Relaxed point defects in Li5TaO5 (C2/m)

Each is one defect in a periodic cell, named by the atoms that it adds and removes. Nearby atoms may have rearranged, and its site needn't be the most stable one. Unless it was free, the lattice is the bulk crystal's, which may come from another functional.

One O vacancy (Li40O39Ta8), loosely relaxed in r2SCAN:
87
Lattice="9.7086 0 0.0067 1.8551 7.9852 -5.4887 -1.8551 7.9852 5.4887" pbc="T T T"
Li 4.353 7.982 -4.652
O 9.712 8.041 -4.48
O 7.524 6.001 -3.698
O 2.66 8.042 -3.689
O 7.509 9.982 -3.707
Li 3.019 5.996 -3.501
Li 7.901 8 -3.514
Li 3.115 9.98 -3.535
O 5.782 3.995 -2.743
Ta 10.632 4.027 -2.735
O 0.93 6.007 -2.748
Ta 5.786 5.984 -2.741
O 5.785 7.978 -2.745
Ta 0.927 8.095 -2.74
Ta 5.785 9.979 -2.745
Ta 0.93 11.86 -2.743
Li 3.662 3.993 -1.976
Li 8.549 5.998 -1.986
Li 3.661 8 -1.972
Li 8.45 9.981 -1.953
Li 3.667 11.961 -1.975
O 8.893 3.992 -1.788
O 4.042 6.003 -1.79
O 8.904 8.041 -1.799
O 4.058 9.978 -1.781
O 8.905 11.92 -1.799
O 6.711 1.995 -0.999
O 1.863 3.992 -0.996
O 6.725 5.988 -0.995
O 1.856 8.043 -1.008
O 6.713 9.982 -0.989
O 1.856 11.919 -1.008
O 6.725 13.974 -0.997
Li 2.347 1.994 -0.859
Li 7.215 3.99 -0.851
Li 2.341 5.993 -0.861
Li 2.343 13.968 -0.86
Li 7.213 7.982 -0.834
Li 2.396 9.981 -0.813
Li 7.213 11.979 -0.836
Li 9.709 0.041 0.002
Li 4.836 1.996 -0.003
Li 9.704 3.949 0.004
Li 4.855 5.988 0
Li 9.708 8.025 0.005
Li 4.874 9.98 0.005
Li 9.707 11.935 0.006
Li 4.855 13.973 0.001
Li 7.317 1.997 0.818
Li 2.497 3.993 0.837
Li 7.369 5.984 0.862
Li 2.491 7.985 0.854
Li 7.363 9.981 0.86
Li 2.492 11.975 0.853
Li 7.368 13.976 0.861
O 2.996 1.995 0.99
O 7.859 3.934 1.012
O 2.987 5.988 0.998
O 7.853 7.983 1
O 3.002 9.981 1.005
O 7.852 11.977 0.998
O 2.985 13.972 0.998
O 0.805 3.935 1.801
O 5.669 5.973 1.791
O 0.813 7.982 1.793
O 5.67 9.98 1.793
O 0.814 11.978 1.793
Li 6.049 3.976 1.974
Li 1.165 5.979 1.986
Li 6.049 7.983 1.977
Li 1.178 9.98 1.983
Li 6.05 11.979 1.978
O 3.923 3.996 2.748
O -0.927 5.969 2.742
Ta 3.929 5.989 2.745
Ta -0.926 7.955 2.741
O 3.928 7.982 2.742
O -0.927 9.982 2.74
Ta 3.93 9.983 2.749
Li 6.693 5.979 3.503
Li 1.806 7.982 3.512
Li 6.676 9.98 3.506
O 2.187 5.976 3.699
O 7.042 7.983 3.697
O 2.184 9.98 3.696
O 0.003 7.982 4.491
Li 5.363 7.986 4.636

One O vacancy (Li40O39Ta8, charge -2), loosely relaxed in r2SCAN:
87
Lattice="9.7086 0 0.0067 1.8551 7.9852 -5.4887 -1.8551 7.9852 5.4887" pbc="T T T"
Li 11.513 7.983 -5.422
Li 4.324 7.982 -4.625
O 9.709 7.983 -4.523
O 7.534 5.982 -3.705
O 7.534 9.982 -3.705
O 2.669 7.982 -3.625
Li 3.013 5.996 -3.477
Li 7.965 7.982 -3.54
Li 3.016 9.969 -3.477
O 10.641 5.949 -2.772
O 10.64 10.016 -2.768
Ta 5.79 5.984 -2.743
O 5.761 7.982 -2.736
Ta 5.791 9.981 -2.742
Ta 0.929 7.983 -2.634
Li 3.643 3.971 -1.977
Li 8.554 5.98 -1.968
Li 3.743 7.983 -2
Li 8.555 9.985 -1.967
Li 3.644 11.993 -1.977
O 8.888 3.983 -1.807
O 4.046 5.947 -1.785
O 8.886 7.982 -1.779
O 4.047 10.018 -1.786
O 8.887 11.984 -1.807
O 6.714 2.003 -0.995
O 1.851 3.969 -0.981
O 6.723 6.001 -0.997
O 6.724 9.964 -0.997
O 1.851 11.997 -0.979
O 6.715 13.963 -0.995
Li 7.223 3.997 -0.855
Li 7.221 11.969 -0.855
Li 2.333 1.999 -0.848
Li 2.352 5.903 -0.842
Li 7.204 7.982 -0.842
Li 2.352 10.062 -0.844
Li 2.333 13.965 -0.847
Li 4.862 1.991 -0.001
Li 0.023 4.046 -0.03
Li 4.847 6.004 0.002
Li 4.845 9.96 0.003
Li 0.023 11.92 -0.03
Li 4.862 13.974 -0.001
Li 9.613 7.981 0.075
Li 2.486 3.974 0.84
Li 7.372 5.995 0.843
Li 2.462 7.982 0.845
Li 7.372 9.97 0.843
Li 2.487 11.991 0.84
Li 7.386 1.988 0.851
Li 7.385 13.977 0.851
O 2.99 1.987 0.998
O 7.831 4.029 0.951
O 3.008 5.967 0.994
O 7.836 7.982 0.996
O 3.008 9.996 0.993
O 7.829 11.935 0.951
O 2.99 13.977 0.998
O 0.826 3.995 1.787
O 5.679 6 1.79
O 0.816 7.982 1.827
O 5.679 9.963 1.79
O 0.826 11.968 1.786
Li 1.174 5.993 1.945
Li 1.176 9.972 1.944
Li 6.063 3.998 1.957
Li 6.059 7.982 1.975
Li 6.062 11.968 1.958
O 3.945 3.993 2.74
Ta 8.778 3.963 2.714
Ta 3.932 5.989 2.744
O 8.78 5.995 2.75
O 3.92 7.983 2.734
Ta 3.932 9.975 2.743
O 3.947 11.971 2.739
Ta 8.778 11.999 2.712
Ta -0.931 7.982 2.764
O 8.779 9.968 2.751
Li 6.68 5.982 3.509
Li 1.791 7.982 3.53
Li 6.681 9.983 3.509
O 2.18 5.993 3.698
O 7.029 7.983 3.708
O 2.18 9.973 3.698
O -0.011 7.982 4.538
Li 5.374 7.983 4.661

One O vacancy (Li40O39Ta8, charge -1, atomic moments summing to 0.7 μB), loosely relaxed in r2SCAN:
87
Lattice="9.7086 0 0.0067 1.8551 7.9852 -5.4887 -1.8551 7.9852 5.4887" pbc="T T T"
Li 11.516 7.981 -5.43
Li 4.334 7.981 -4.63
O 9.712 7.981 -4.514
O 7.53 5.986 -3.696
O 7.532 9.975 -3.696
O 2.677 7.981 -3.632
Li 3.02 5.992 -3.483
Li 7.962 7.981 -3.536
Li 3.022 9.97 -3.484
O 10.638 5.954 -2.769
O 10.637 10.007 -2.767
Ta 5.792 5.98 -2.742
Ta 0.936 7.982 -2.659
O 5.758 7.981 -2.724
Ta 5.793 9.982 -2.741
Li 3.649 3.969 -1.98
Li 8.546 5.979 -1.964
Li 3.752 7.982 -2.004
Li 8.547 9.984 -1.964
Li 3.65 11.993 -1.98
O 8.89 3.982 -1.8
O 4.054 5.945 -1.788
O 8.894 7.981 -1.769
O 4.055 10.019 -1.789
O 8.89 11.982 -1.8
O 6.711 1.994 -0.996
O 1.859 3.964 -0.994
O 6.721 5.996 -0.997
O 6.721 9.966 -0.996
O 1.86 12 -0.993
O 6.711 13.97 -0.996
Li 2.344 1.996 -0.848
Li 7.219 3.993 -0.849
Li 2.363 5.91 -0.841
Li 7.201 7.981 -0.84
Li 2.363 10.052 -0.842
Li 7.219 11.969 -0.85
Li 2.344 13.967 -0.848
Li 4.863 1.987 0.001
Li 0.016 4.023 -0.022
Li 4.847 6 0.003
Li 4.847 9.961 0.003
Li 0.016 11.94 -0.023
Li 4.863 13.976 0.001
Li 9.61 7.98 0.077
Li 2.486 3.972 0.838
Li 7.364 5.99 0.849
Li 7.365 9.972 0.85
Li 2.487 11.989 0.837
Li 7.383 1.978 0.853
Li 2.488 7.98 0.873
Li 7.382 13.984 0.853
O 3.002 1.986 1
O 7.834 4.022 0.971
O 3.006 5.955 0.996
O 7.841 7.98 1.003
O 3.006 10.005 0.995
O 7.833 11.941 0.971
O 3.001 13.976 0.999
O 0.819 3.995 1.785
O 5.67 5.997 1.792
O 0.816 7.98 1.823
O 5.67 9.963 1.792
O 0.82 11.965 1.784
Li 1.176 9.973 1.95
Li 6.057 3.996 1.967
Li 1.175 5.988 1.952
Li 6.056 7.981 1.972
Li 6.056 11.967 1.967
O 3.952 3.991 2.747
Ta 8.777 3.971 2.726
Ta 3.931 5.988 2.744
O 8.776 5.993 2.747
O 3.905 7.981 2.719
Ta 3.931 9.974 2.745
O 8.775 9.97 2.746
O 3.952 11.972 2.744
Ta 8.777 11.99 2.726
Ta -0.933 7.982 2.765
Li 6.676 5.984 3.512
Li 1.798 7.981 3.524
Li 6.678 9.978 3.512
O 2.187 5.989 3.696
O 7.027 7.981 3.701
O 2.188 9.974 3.696
O -0.009 7.982 4.523
Li 5.378 7.981 4.671
